Relaxed point defects in Cd4Te3Se (P-43m)

Each is one defect in a periodic cell, named by the atoms that it adds and removes. Nearby atoms may have rearranged, and its site needn't be the most stable one. Unless it was free, the lattice is the bulk crystal's, which may come from another functional.

One Cd vacancy (Cd31Se8Te24, net moment 0.7 μB), relaxed in r2SCAN+rVV10:
63
Lattice="12.8272 0 0 0 12.8272 0 12.8272 12.8272 12.8272" pbc="T T T"
Se 6.398 0.013 0.013
Te 9.652 3.199 0.001
Se 0.013 6.398 0.013
Se 6.399 6.399 0.007
Te 9.618 9.618 0.005
Te 3.199 9.652 0.001
Se 0.101 0.101 0.101
Te 3.036 3.036 0.224
Cd 4.798 4.798 1.471
Cd 11.346 11.346 1.453
Cd 7.964 1.556 1.556
Cd 11.387 4.772 1.609
Cd 1.556 7.964 1.556
Cd 7.951 7.951 1.553
Cd 4.772 11.387 1.609
Te 13.052 3.036 3.036
Te 3.036 13.052 3.036
Te 6.395 3.212 3.212
Te 3.212 6.395 3.212
Te 9.651 6.387 3.193
Te 6.387 9.651 3.193
Te 12.829 9.652 3.199
Te 9.652 12.829 3.199
Cd 14.298 4.798 4.798
Cd 14.437 11.387 4.772
Cd 4.798 14.298 4.798
Cd 11.387 14.437 4.772
Cd 7.962 4.862 4.862
Cd 4.862 7.962 4.862
Cd 11.302 7.963 4.852
Cd 7.963 11.302 4.852
Se 6.416 6.416 6.416
Se 12.834 6.399 6.399
Te 9.622 9.622 6.404
Te 16.02 9.651 6.387
Se 6.399 12.834 6.399
Se 12.84 12.84 6.398
Te 9.651 16.02 6.387
Te 16.039 16.039 6.395
Cd 11.297 11.297 7.946
Cd 7.961 7.961 7.961
Cd 14.38 7.951 7.951
Cd 17.679 11.302 7.963
Cd 7.951 14.38 7.951
Cd 14.383 14.383 7.964
Cd 11.302 17.679 7.963
Cd 17.689 17.689 7.962
Te 12.833 9.618 9.618
Te 19.231 9.622 9.622
Te 9.618 12.833 9.618
Te 9.622 19.231 9.622
Te 16.026 12.829 9.652
Te 12.829 16.026 9.652
Te 19.214 16.02 9.651
Te 16.02 19.214 9.651
Cd 14.28 11.346 11.346
Cd 20.773 11.297 11.297
Cd 11.346 14.28 11.346
Cd 20.79 17.679 11.302
Cd 11.297 20.773 11.297
Cd 17.679 20.79 11.302
Cd 17.599 14.437 11.387
Cd 14.437 17.599 11.387

N in place of one Te atom (Cd24NSe6Te17, charge +1), relaxed in r2SCAN+rVV10:
48
Lattice="6.4136 -6.4136 6.4136 6.4136 -6.4136 -6.4136 6.4136 12.8272 0" pbc="T T T"
Cd 7.552 -4.541 -5.048
Cd 11.232 4.864 -4.87
Cd 7.943 1.558 -4.769
Te 12.823 3.183 -3.258
Te 9.527 -0.164 -3.206
Te 9.788 6.562 -3.194
Te 6.457 3.3 -3.141
Te 8.862 -5.733 -2.785
N 7.336 -4.19 -2.824
Cd 8.085 -2.26 -1.932
Cd 5.453 -4.867 -1.804
Cd 14.27 -1.648 -1.554
Cd 11.249 1.465 -1.615
Cd 8.087 4.991 -1.559
Cd 1.561 -1.56 -1.5
Cd 4.946 1.573 -1.5
Cd 11.195 -4.675 -1.434
Cd 14.12 4.877 -1.401
Se 6.618 -0.148 -0.325
Te 3.365 -3.331 -0.245
Se 12.847 -6.322 -0.066
Te 9.619 3.166 -0.065
Te 16.003 3.212 -0.074
Te 15.981 -3.218 0.034
Se 12.857 0.031 -0.013
Te 3.159 3.215 -0.015
Se 6.461 6.449 -0.009
Se 12.701 6.411 0.238
Te 9.62 -3.107 0.27
Cd 5.221 -1.801 1.073
Cd 10.927 -7.554 1.153
Cd 7.92 1.455 1.402
Cd 4.884 4.911 1.493
Cd 8.056 8.022 1.477
Cd 14.393 1.558 1.58
Cd 11.15 4.76 1.647
Cd 7.902 -4.858 1.678
Cd 11.363 -1.386 1.656
Te 6.358 3.124 3.109
Te 9.609 0.122 3.216
Te 12.837 3.204 3.247
Te 9.497 6.365 3.219
Te 9.649 -6.391 3.288
Te 6.306 -3.107 3.257
Cd 8.006 -1.491 4.813
Cd 11.205 7.893 4.775
Cd 11.288 1.583 4.934
Se 12.761 6.427 6.365

N in place of one Te atom (Cd24NSe6Te17, charge +3), loosely relaxed in r2SCAN+rVV10:
48
Lattice="6.4136 -6.4136 6.4136 6.4136 -6.4136 -6.4136 6.4136 12.8272 0" pbc="T T T"
Cd 7.351 -4.451 -4.974
Cd 11.194 4.852 -4.893
Cd 8.111 1.518 -4.724
Te 12.897 3.3 -3.276
Te 6.441 3.185 -3.2
Te 9.718 6.54 -3.245
Te 9.652 -0.173 -3.132
N 7.134 -4.024 -2.786
Te 8.795 -5.154 -2.287
Cd 7.794 -1.943 -1.999
Cd 5.227 -4.793 -1.781
Cd 14.401 -1.611 -1.567
Cd 11.344 1.577 -1.629
Cd 8.028 4.97 -1.614
Cd 4.857 1.559 -1.529
Cd 11.98 -4.584 -1.293
Cd 14.057 4.956 -1.31
Se 6.53 -0.18 -0.326
Te 9.667 9.527 -0.223
Te 9.596 -9.539 -0.125
Se 12.927 0.059 -0.087
Te 9.589 3.157 -0.133
Te 9.525 -3.607 -0.049
Te 16.023 -3.283 -0.023
Se 19.143 0.054 -0.007
Se 6.422 6.41 -0.046
Se 13.045 -6.516 0.066
Te 3.167 3.08 0.141
Se 12.519 6.423 0.213
Cd 5.178 -1.883 1.084
Cd 10.942 -7.56 1.187
Cd 8.004 1.372 1.312
Cd 14.418 1.633 1.543
Cd 4.874 4.897 1.478
Cd 7.984 7.99 1.458
Cd 11.052 4.71 1.648
Cd 11.624 -1.299 1.682
Cd 7.731 -5.045 1.77
Te 6.542 3.172 2.994
Te 9.617 -0.056 3.107
Te 12.804 3.205 3.208
Te 9.514 6.425 3.191
Te 9.611 -6.448 3.297
Te 6.338 -3.109 3.252
Cd 8.15 -1.673 4.831
Cd 11.281 1.502 4.823
Cd 11.205 7.923 4.771
Cd 14.288 4.861 4.918

N in place of one Te atom (Cd24NSe6Te17, charge +2, atomic moments summing to 0.6 μB), loosely relaxed in r2SCAN+rVV10:
48
Lattice="6.4136 -6.4136 6.4136 6.4136 -6.4136 -6.4136 6.4136 12.8272 0" pbc="T T T"
Cd 7.53 -4.536 -5.001
Cd 11.204 4.848 -4.894
Cd 7.967 1.565 -4.771
Te 12.826 3.195 -3.284
Te 9.565 -0.148 -3.222
Te 9.769 6.558 -3.229
Te 6.464 3.278 -3.14
N 7.294 -4.153 -2.743
Te 8.812 -5.558 -2.539
Cd 8.034 -2.117 -1.926
Cd 5.349 -4.848 -1.776
Cd 14.317 -1.605 -1.551
Cd 11.28 1.477 -1.607
Cd 8.085 4.999 -1.574
Cd 4.944 1.566 -1.51
Cd 7.947 11.284 -1.517
Cd 11.474 -4.555 -1.427
Cd 14.054 4.853 -1.39
Se 6.61 -0.169 -0.331
Te 3.333 -3.304 -0.245
Te 9.621 3.165 -0.093
Te 15.976 3.223 -0.091
Se 12.868 -6.359 -0.049
Te 15.987 -3.246 -0.007
Se 12.835 -0.004 -0.012
Se 19.177 0.028 -0.015
Te 3.164 3.171 0.042
Se 6.463 6.447 -0.027
Te 9.589 -3.214 0.198
Se 12.646 6.412 0.229
Cd 10.9 -7.558 1.147
Cd 5.238 -1.846 1.07
Cd 7.988 1.409 1.372
Cd 4.89 4.921 1.472
Cd 8.051 8.009 1.466
Cd 11.356 -1.482 1.62
Cd 14.36 1.554 1.563
Cd 11.118 4.744 1.65
Cd 7.845 -4.914 1.708
Te 6.467 3.172 3.03
Te 9.626 0.041 3.19
Te 12.828 3.211 3.235
Te 9.519 6.395 3.216
Te 9.645 -6.388 3.286
Te 6.323 -3.111 3.266
Cd 8.037 -1.533 4.836
Cd 11.21 7.911 4.791
Cd 11.295 1.555 4.89

N in place of one Te atom (Cd48NSe12Te35, charge -1), relaxed in r2SCAN+rVV10:
96
Lattice="6.4136 12.8272 6.4136 6.4136 6.4136 -12.8272 -6.4136 12.8272 -6.4136" pbc="T T T"
Cd 1.237 21.167 -17.295
Te 3.113 19.326 -16.061
Te 3.219 12.817 -16.015
Te -0.003 16.038 -16.029
Cd 1.551 17.722 -14.363
Cd 4.8 27.136 -14.374
Cd 4.916 14.294 -14.294
Cd 4.832 20.713 -14.319
Se -0.039 19.347 -12.946
Te 3.12 22.462 -12.919
Se 0.004 12.817 -12.811
Te -3.19 16.04 -12.832
Te 3.209 16.019 -12.826
Se 6.434 19.213 -12.794
Se 6.401 25.63 -12.82
Se 6.454 6.536 -12.681
Te 3.298 9.671 -12.715
Se 6.372 12.703 -12.702
Cd -1.501 17.763 -11.352
Cd 7.951 14.302 -11.266
Cd 1.537 20.774 -11.325
Cd 4.811 24.06 -11.326
Cd 7.945 27.18 -11.264
Cd 1.589 14.331 -11.24
Cd 4.866 17.66 -11.247
Cd 7.976 20.784 -11.248
Cd 5.175 10.897 -10.879
Te 3.309 6.52 -9.572
Te 0.014 9.622 -9.606
N 6.415 9.62 -9.604
Te 3.293 12.729 -9.649
Te 9.527 12.714 -9.561
Te -0.03 16.022 -9.625
Te 6.42 16.004 -9.593
Te 3.19 19.24 -9.618
Te 9.644 19.251 -9.579
Te -0.011 22.426 -9.618
Te 6.41 22.461 -9.606
Te 3.199 25.634 -9.627
Cd 5.193 8.334 -8.327
Cd 7.651 10.891 -8.323
Cd 1.531 17.676 -7.952
Cd 4.861 20.781 -7.951
Cd 1.533 24.091 -7.961
Cd 4.873 27.185 -7.968
Cd 1.577 11.3 -7.936
Cd 4.865 14.309 -7.939
Cd -1.606 14.394 -7.903
Cd 7.964 17.682 -7.945
Cd 11.295 20.797 -7.883
Cd 8.007 24.081 -7.905
Te 3.3 9.58 -6.511
Se 6.455 12.692 -6.524
Se 0.022 6.418 -6.425
Te -3.222 9.62 -6.395
Se -0.015 12.825 -6.397
Te 3.21 16.011 -6.41
Te 9.623 16.027 -6.386
Se -0.007 19.218 -6.374
Se 6.422 19.248 -6.399
Te 3.191 22.438 -6.388
Te -3.301 15.989 -6.298
Cd 1.61 7.989 -4.909
Cd 4.874 11.269 -4.912
Cd 7.928 14.279 -4.949
Cd 4.876 17.68 -4.862
Cd 11.276 17.739 -4.863
Cd 8.005 20.784 -4.862
Cd -1.596 11.311 -4.823
Cd 1.543 14.361 -4.843
Cd -1.585 17.671 -4.838
Cd 1.523 20.788 -4.823
Cd 4.861 24.106 -4.841
Te 0.008 3.211 -3.18
Te 3.209 6.394 -3.203
Te -0.008 9.593 -3.205
Te 3.226 12.802 -3.202
Te -0.025 15.989 -3.174
Te 6.471 16.021 -3.231
Te 3.207 19.221 -3.189
Te 3.179 25.646 -3.177
Te -0.017 22.447 -3.131
Cd 4.891 14.379 -1.563
Cd 8.023 17.739 -1.583
Cd 1.557 4.873 -1.486
Cd 4.869 7.935 -1.528
Cd 1.559 11.242 -1.538
Cd 1.53 17.66 -1.54
Cd 4.865 20.796 -1.539
Cd 1.492 24.178 -1.44
Te 3.208 9.59 0.043
Se 6.417 12.826 0.014
Te 3.226 16.023 0.009
Cd 4.875 11.271 1.574
Cd 7.966 14.393 1.556
Cd 4.894 17.698 1.552

N in place of one Te atom (Cd48NSe12Te35, atomic moments summing to 0.7 μB), relaxed in r2SCAN+rVV10:
96
Lattice="6.4136 12.8272 6.4136 6.4136 6.4136 -12.8272 -6.4136 12.8272 -6.4136" pbc="T T T"
Cd 1.219 21.001 -17.47
Te 3.099 19.314 -16.09
Cd 1.554 17.709 -14.373
Cd 4.901 14.299 -14.32
Se -0.045 19.329 -12.955
Se 6.41 6.449 -12.787
Te 3.263 9.626 -12.771
Se 0.01 12.819 -12.812
Te -3.194 16.033 -12.837
Te 3.206 16.014 -12.838
Se 6.394 19.241 -12.837
Te 3.191 22.385 -12.817
Se 6.395 25.644 -12.827
Se 6.365 12.701 -12.727
Cd -1.514 17.745 -11.352
Cd 7.879 14.368 -11.322
Cd 4.845 17.689 -11.293
Cd 1.467 20.732 -11.283
Cd 4.873 24.086 -11.268
Cd 7.955 27.188 -11.27
Cd 1.595 14.326 -11.247
Cd 5.113 10.911 -11
N 6.141 9.302 -9.931
Te 3.303 12.709 -9.666
Te 3.268 6.47 -9.613
Te 0.019 9.619 -9.624
Te -0.028 16.014 -9.641
Te 6.398 16.045 -9.62
Te 3.182 19.238 -9.629
Te 6.426 22.444 -9.597
Te 3.204 25.643 -9.623
Te 6.411 28.859 -9.621
Cd 5.122 8.231 -8.319
Cd 1.572 11.288 -7.952
Cd 4.808 14.382 -8.007
Cd 1.516 17.675 -7.975
Cd 7.955 17.7 -7.962
Cd 4.847 20.783 -7.96
Cd 1.539 24.106 -7.953
Cd 4.884 27.188 -7.957
Cd -1.603 14.394 -7.919
Cd 11.271 20.776 -7.949
Cd 7.999 24.099 -7.919
Cd 8.172 11.552 -7.664
Te 3.307 9.572 -6.531
Se 0.012 6.433 -6.413
Se -0.02 12.815 -6.418
Se 6.345 12.87 -6.366
Te 3.186 16.03 -6.412
Te 9.611 16.024 -6.42
Se -0.021 19.224 -6.407
Se 6.403 19.24 -6.419
Te 3.198 22.446 -6.403
Te -3.315 15.978 -6.323
Cd 1.607 7.99 -4.912
Cd 4.812 11.227 -4.852
Cd 1.528 14.351 -4.878
Cd -1.558 17.629 -4.903
Cd 4.855 17.7 -4.871
Cd 11.273 17.698 -4.877
Cd 1.527 20.781 -4.868
Cd 7.976 20.771 -4.884
Cd 4.867 24.108 -4.85
Cd -1.593 11.303 -4.841
Cd 7.955 14.414 -4.823
Te 0.002 3.205 -3.198
Te -3.199 6.402 -3.202
Te 3.203 6.39 -3.218
Te -0.013 9.593 -3.218
Te 6.402 9.611 -3.191
Te 3.194 12.82 -3.199
Te 0.002 16.025 -3.204
Te 6.417 16.077 -3.179
Te 3.197 19.247 -3.204
Te -0.003 22.456 -3.194
Te 3.192 25.655 -3.199
Cd 1.523 11.26 -1.552
Cd -1.56 14.319 -1.608
Cd -1.552 20.781 -1.56
Cd 4.874 20.799 -1.55
Cd 1.547 4.864 -1.515
Cd 4.844 7.939 -1.547
Cd 4.868 14.373 -1.548
Cd 1.544 17.691 -1.543
Cd 8.008 17.746 -1.542
Cd 1.531 24.135 -1.507
Te 3.187 9.603 0.008
Se 6.409 12.828 0.003
Te 3.21 16.035 0.002
Te 3.197 22.441 0.006
Cd 4.858 11.275 1.544
Cd 1.537 14.371 1.537
Cd 7.961 14.387 1.546
Cd 4.888 17.696 1.546
Te 3.173 6.401 3.16
Te 3.2 12.827 3.201

P in place of one Se atom (Cd24PSe5Te18, charge +1), relaxed in r2SCAN+rVV10:
48
Lattice="6.4136 -6.4136 6.4136 6.4136 -6.4136 -6.4136 6.4136 12.8272 0" pbc="T T T"
P 6.109 -5.685 -5.694
Cd 8.525 -5.191 -5.179
Cd 11.219 5.135 -4.796
Te 6.191 -3.855 -3.86
Te 9.593 0.014 -3.253
Te 12.723 3.26 -3.316
Te 9.769 -6.517 -3.135
Te 12.888 -3.181 -3.148
Te 9.318 6.373 -3.137
Cd 14.202 4.935 -1.672
Cd 11.157 7.85 -1.654
Cd 4.962 1.53 -1.575
Cd 11.277 1.594 -1.592
Cd 11.382 -4.88 -1.537
Cd 14.432 -1.482 -1.532
Cd 7.825 4.791 -1.409
Cd 11.262 -11.148 -1.291
Cd 8.278 -1.266 -1.223
Se 12.753 -0.016 -0.056
Te 3.367 3.271 -0.079
Se 12.902 -6.44 -0.007
Te 9.626 -3.304 0.018
Te 3.318 -3.237 0.048
Te 16.098 -3.093 0.043
Te 9.636 3.217 0.024
Te 15.756 3.309 -0.049
Se 12.758 6.454 -0.045
Se 6.437 0.027 0.074
Se 6.408 6.443 0.102
Cd 11.261 -8.037 1.351
Cd 7.909 -4.944 1.545
Cd 14.405 -4.799 1.483
Cd 11.28 -1.562 1.545
Cd 14.231 1.543 1.514
Cd 5.016 -1.625 1.616
Cd 8.025 1.588 1.629
Cd 4.921 4.851 1.627
Cd 11.204 4.993 1.551
Cd 7.979 7.986 1.611
Te 9.763 -6.415 3.119
Te 12.844 -3.223 3.172
Te 9.68 0.005 3.238
Te 12.679 3.218 3.189
Te 6.464 -3.31 3.285
Te 9.691 6.548 3.312
Cd 14.838 4.384 4.381
Cd 7.995 -1.559 4.832
Cd 11.27 1.55 4.985

P in place of one Se atom (Cd24PSe5Te18, charge +3), relaxed in r2SCAN+rVV10:
48
Lattice="6.4136 -6.4136 6.4136 6.4136 -6.4136 -6.4136 6.4136 12.8272 0" pbc="T T T"
P 5.967 -5.641 -5.635
Cd 8.463 -5.029 -5.001
Cd 11.282 5.019 -4.72
Te 5.957 -3.878 -3.906
Te 9.596 -0.003 -3.288
Te 12.797 3.205 -3.268
Te 9.355 6.394 -3.171
Te 9.723 -6.518 -3.133
Cd 2.061 -2.043 -2.056
Cd 11.369 -4.817 -1.572
Cd 11.243 1.56 -1.592
Cd 14.231 4.906 -1.61
Cd 14.444 -1.483 -1.522
Cd 4.993 1.541 -1.55
Cd 7.846 4.801 -1.455
Cd 11.167 7.738 -1.494
Cd 11.278 -11.128 -1.378
Cd 8.303 -1.23 -1.207
Se 12.922 -6.382 -0.087
Se 12.742 -0.039 -0.073
Te 3.314 3.249 -0.092
Te 9.628 -3.293 0.012
Te 9.636 3.225 -0.007
Te 15.78 3.267 -0.007
Se 12.817 6.403 0.026
Te 3.324 -3.247 0.051
Te 16.127 -3.081 0.055
Se 6.444 0.037 0.075
Se 6.405 6.415 0.07
Cd 11.273 -7.884 1.26
Cd 14.409 -4.804 1.482
Cd 11.277 -1.563 1.548
Cd 14.162 1.513 1.501
Cd 7.936 -4.907 1.565
Cd 5.008 -1.595 1.597
Cd 8.034 1.604 1.608
Cd 4.926 4.833 1.598
Cd 11.208 4.933 1.561
Cd 7.986 7.922 1.571
Te 9.789 -6.398 3.123
Te 12.844 -3.227 3.156
Te 9.688 0.027 3.213
Te 6.489 3.248 3.236
Te 12.699 3.201 3.224
Te 6.466 -3.271 3.267
Te 9.703 6.526 3.302
Cd 8.013 -1.53 4.792
Cd 11.259 1.522 4.986

P in place of one Se atom (Cd24PSe5Te18, charge +2, atomic moments summing to 0.6 μB), relaxed in r2SCAN+rVV10:
48
Lattice="6.4136 -6.4136 6.4136 6.4136 -6.4136 -6.4136 6.4136 12.8272 0" pbc="T T T"
P 5.993 -5.646 -5.653
Cd 8.473 -5.088 -5.057
Cd 11.242 5.058 -4.732
Te 6.017 -3.876 -3.893
Te 9.589 0.006 -3.269
Te 12.757 3.224 -3.284
Te 12.902 -3.171 -3.161
Te 9.74 -6.517 -3.128
Te 9.34 6.401 -3.147
Cd 11.375 -4.841 -1.56
Cd 4.983 1.547 -1.558
Cd 11.25 1.575 -1.583
Cd 14.213 4.91 -1.643
Cd 14.437 -1.48 -1.527
Cd 11.156 7.777 -1.527
Cd 11.264 -11.111 -1.356
Cd 7.836 4.804 -1.429
Cd 8.294 -1.239 -1.207
Se 12.751 -0.022 -0.06
Te 3.329 3.257 -0.078
Se 12.923 -6.395 -0.049
Te 9.631 -3.291 0.016
Te 16.111 -3.08 0.047
Te 9.636 3.23 0.011
Te 15.778 3.299 -0.019
Se 12.8 6.422 0.004
Te 3.309 -3.232 0.051
Se 6.438 0.035 0.079
Se 6.4 6.429 0.089
Cd 11.261 -7.919 1.287
Cd 14.411 -4.783 1.492
Cd 14.192 1.538 1.51
Cd 7.939 -4.923 1.559
Cd 5.007 -1.605 1.606
Cd 11.279 -1.556 1.553
Cd 8.031 1.597 1.617
Cd 4.921 4.839 1.62
Cd 11.201 4.965 1.566
Cd 7.974 7.952 1.592
Te 9.779 -6.405 3.135
Te 12.844 -3.213 3.173
Te 9.686 0.023 3.228
Te 12.689 3.212 3.209
Te 6.474 -3.28 3.269
Te 9.694 6.544 3.31
Cd 14.861 4.372 4.358
Cd 8.009 -1.537 4.812
Cd 11.263 1.544 4.99

As in place of one Te atom (AsCd24Se6Te17, charge +1), relaxed in r2SCAN+rVV10:
48
Lattice="6.4136 -6.4136 6.4136 6.4136 -6.4136 -6.4136 6.4136 12.8272 0" pbc="T T T"
Cd 7.591 -4.636 -5.341
Cd 11.246 4.87 -4.851
Te 9.621 -0.038 -3.225
Te 12.845 3.247 -3.214
Te 6.492 3.259 -3.179
Te 9.675 6.476 -3.201
Te 8.98 -5.806 -2.934
As 7.053 -3.886 -2.906
Cd 5.076 -4.959 -1.553
Cd 8.11 -1.801 -1.646
Cd 11.287 1.541 -1.592
Cd 4.947 1.574 -1.587
Cd 11.194 -4.712 -1.457
Cd 14.291 -1.627 -1.534
Cd 8.034 4.931 -1.527
Cd 14.206 4.934 -1.413
Se 6.554 -0.045 -0.184
Se 12.87 -6.34 -0.083
Te 3.243 3.223 -0.08
Te 16.024 3.197 -0.074
Te 9.656 9.547 -0.094
Te 16.014 -3.202 0.015
Se 12.846 0.028 -0.027
Te 9.621 3.177 -0.031
Se 6.435 6.408 0.015
Te 9.681 -3.129 0.275
Se 12.737 6.354 0.273
Cd 5.195 -1.801 1.139
Cd 11.047 -7.663 1.185
Cd 7.958 1.519 1.493
Cd 14.393 1.535 1.538
Cd 4.878 4.871 1.537
Cd 7.954 7.986 1.542
Cd 14.388 -4.852 1.585
Cd 7.948 -4.877 1.656
Cd 11.395 -1.411 1.658
Cd 11.174 4.741 1.676
Te 9.643 0.098 3.214
Te 6.372 3.142 3.161
Te 12.83 3.126 3.222
Te 9.489 6.351 3.198
Te 9.689 -6.456 3.252
Te 6.357 -3.141 3.256
Cd 11.182 7.898 4.736
Cd 8.031 -1.492 4.809
Cd 14.381 4.796 4.811
Cd 11.292 1.55 4.953
Se 12.717 6.32 6.239

As in place of one Te atom (AsCd24Se6Te17, charge +3), relaxed in r2SCAN+rVV10:
48
Lattice="6.4136 -6.4136 6.4136 6.4136 -6.4136 -6.4136 6.4136 12.8272 0" pbc="T T T"
Se 5.964 -5.679 -5.682
Cd 8.474 -4.908 -4.877
Cd 11.083 4.848 -4.621
As 5.846 -4.009 -3.995
Te 9.596 -0.003 -3.264
Te 12.861 3.201 -3.29
Te 12.883 -3.187 -3.155
Te 6.46 3.232 -3.225
Te 9.719 -6.524 -3.106
Te 9.381 6.49 -3.149
Cd 2.098 -2.062 -2.062
Cd 11.1 -11.013 -1.566
Cd 4.967 1.563 -1.573
Cd 11.273 1.581 -1.623
Cd 14.239 4.904 -1.583
Cd 11.405 7.828 -1.634
Cd 11.37 -4.858 -1.539
Cd 14.391 -1.482 -1.519
Cd 7.88 4.86 -1.429
Cd 8.301 -1.2 -1.171
Se 12.709 -0.043 -0.065
Te 3.29 3.288 -0.078
Se 12.899 -6.423 -0.028
Te 3.421 -3.297 -0.012
Te 9.611 -3.298 0.003
Te 16.065 -3.14 0.004
Te 9.653 3.229 -0.03
Te 15.783 3.268 0.044
Se 12.82 6.406 0.026
Se 6.425 0.075 0.079
Se 6.388 6.422 0.076
Cd 11.429 -8.079 1.367
Cd 14.391 -4.825 1.51
Cd 14.121 1.505 1.493
Cd 11.22 4.919 1.546
Cd 8.019 7.935 1.497
Cd 7.983 -4.96 1.58
Cd 5.005 -1.587 1.572
Cd 11.255 -1.597 1.556
Cd 8.031 1.635 1.595
Cd 4.923 4.831 1.617
Te 9.86 -6.452 3.098
Te 6.504 -3.257 3.244
Te 9.678 0.033 3.192
Te 12.714 3.222 3.225
Te 9.646 6.472 3.253
Cd 7.999 -1.484 4.8
Cd 11.275 1.515 4.951

As in place of one Te atom (AsCd24Se6Te17, charge +2, atomic moments summing to 0.5 μB), loosely relaxed in r2SCAN+rVV10:
48
Lattice="6.4136 -6.4136 6.4136 6.4136 -6.4136 -6.4136 6.4136 12.8272 0" pbc="T T T"
Se 5.973 -5.68 -5.666
Cd 8.464 -4.85 -4.833
Cd 11.05 4.896 -4.637
As 5.969 -3.955 -3.963
Te 9.587 0.003 -3.265
Te 12.827 3.222 -3.311
Te 12.868 -3.191 -3.161
Te 6.426 3.205 -3.216
Te 9.734 -6.532 -3.128
Te 9.354 6.459 -3.104
Cd 2.09 -2.069 -2.069
Cd 11.374 7.835 -1.693
Cd 4.941 1.532 -1.562
Cd 11.285 1.58 -1.626
Cd 14.23 4.909 -1.611
Cd 11.108 -11.036 -1.507
Cd 11.359 -4.875 -1.544
Cd 14.391 -1.49 -1.533
Cd 7.854 4.815 -1.426
Cd 8.29 -1.21 -1.182
Se 12.733 -0.03 -0.062
Te 3.309 3.29 -0.086
Se 12.902 -6.419 -0.027
Te 3.417 -3.297 -0.016
Te 9.608 -3.299 0.002
Te 16.06 -3.143 -0.004
Te 9.656 3.216 -0.019
Te 15.786 3.306 0.03
Se 12.811 6.427 0
Se 6.426 0.06 0.088
Se 6.399 6.426 0.081
Cd 11.431 -8.104 1.359
Cd 14.378 -4.807 1.506
Cd 11.268 -1.587 1.545
Cd 14.186 1.512 1.499
Cd 11.231 4.936 1.535
Cd 8.022 7.955 1.513
Cd 7.976 -4.97 1.577
Cd 4.999 -1.613 1.578
Cd 8.032 1.623 1.607
Cd 4.916 4.845 1.612
Te 9.855 -6.466 3.085
Te 9.684 0.024 3.2
Te 12.713 3.216 3.205
Te 6.496 -3.282 3.257
Te 9.658 6.476 3.26
Cd 7.994 -1.495 4.804
Cd 11.286 1.527 4.954

As in place of one Te atom (AsCd48Se12Te35, charge -1), relaxed in r2SCAN+rVV10:
96
Lattice="6.4136 12.8272 6.4136 6.4136 6.4136 -12.8272 -6.4136 12.8272 -6.4136" pbc="T T T"
Se 0.016 19.271 -19.208
Cd 1.412 20.935 -17.545
Te 3.207 12.827 -16.03
Te 0.002 16.043 -16.031
Te 3.188 25.627 -16.007
Cd 4.879 14.356 -14.35
Cd 1.551 17.722 -14.372
Cd 4.841 20.779 -14.365
Cd 4.846 27.191 -14.381
Se -0.023 19.267 -12.858
Te 3.186 22.468 -12.854
Te 3.229 9.65 -12.795
Se 0.001 12.834 -12.822
Se 6.395 12.807 -12.799
Te 3.203 16.038 -12.831
Se 6.415 19.244 -12.822
Se 6.411 25.656 -12.825
Cd 7.963 14.341 -11.273
Cd 1.563 14.37 -11.264
Cd -1.531 17.718 -11.301
Cd 4.868 17.689 -11.278
Cd 1.545 20.784 -11.316
Cd 7.961 20.789 -11.275
Cd 4.853 24.091 -11.296
Cd 7.957 27.2 -11.276
Cd 5.009 11.144 -11.131
Te 3.225 6.442 -9.598
Te 0.01 9.623 -9.62
As 6.413 9.62 -9.62
Te -3.211 12.826 -9.613
Te 3.224 12.804 -9.638
Te -0.006 16.04 -9.625
Te 6.415 16.028 -9.616
Te 3.199 19.244 -9.625
Te 9.625 19.247 -9.61
Te 6.413 22.455 -9.616
Te 3.207 25.654 -9.623
Cd 5.002 8.111 -8.106
Cd 7.817 11.133 -8.101
Cd 1.564 11.295 -7.952
Cd 4.862 14.347 -7.962
Cd 1.54 17.697 -7.958
Cd 7.96 17.691 -7.956
Cd 4.864 20.784 -7.963
Cd 1.538 24.107 -7.966
Cd 4.87 27.202 -7.962
Cd -1.559 14.392 -7.949
Cd 11.276 20.792 -7.924
Cd 7.972 24.097 -7.939
Te 3.207 3.211 -6.412
Se 0.004 6.419 -6.411
Te -3.209 9.624 -6.41
Te 3.22 9.605 -6.441
Se -0.007 12.83 -6.413
Se 6.427 12.802 -6.44
Te -3.221 16.016 -6.384
Te 3.208 16.034 -6.416
Te 9.623 16.038 -6.401
Se -0.002 19.246 -6.407
Se 6.415 19.248 -6.411
Te 3.206 22.451 -6.411
Cd 1.565 7.976 -4.872
Cd 4.863 11.277 -4.898
Cd 7.945 14.349 -4.895
Cd 1.544 14.372 -4.868
Cd -1.57 17.701 -4.865
Cd 4.87 17.694 -4.869
Cd 11.277 17.723 -4.863
Cd 1.542 20.792 -4.859
Cd 7.988 20.788 -4.87
Cd 4.87 24.113 -4.859
Cd -1.557 11.294 -4.849
Te 0.001 3.21 -3.19
Te 3.203 6.405 -3.203
Te -0.005 9.614 -3.201
Te 6.411 9.617 -3.216
Te 3.21 12.819 -3.209
Te -3.225 12.852 -3.224
Te -0.011 16.029 -3.204
Te 6.423 16.031 -3.211
Te 3.207 19.24 -3.201
Te 0.002 22.454 -3.191
Cd 4.869 14.373 -1.556
Cd 7.973 17.711 -1.56
Cd 1.553 4.87 -1.511
Cd 4.862 7.959 -1.548
Cd 1.544 11.276 -1.543
Cd 1.536 17.688 -1.546
Cd 4.871 20.796 -1.544
Cd 1.527 24.132 -1.516
Te 3.203 9.616 0.011
Se 6.414 12.831 0.005
Te 3.213 16.036 0.002
Cd 4.866 11.279 1.554
Cd 7.961 14.384 1.554
Cd 4.878 17.697 1.553
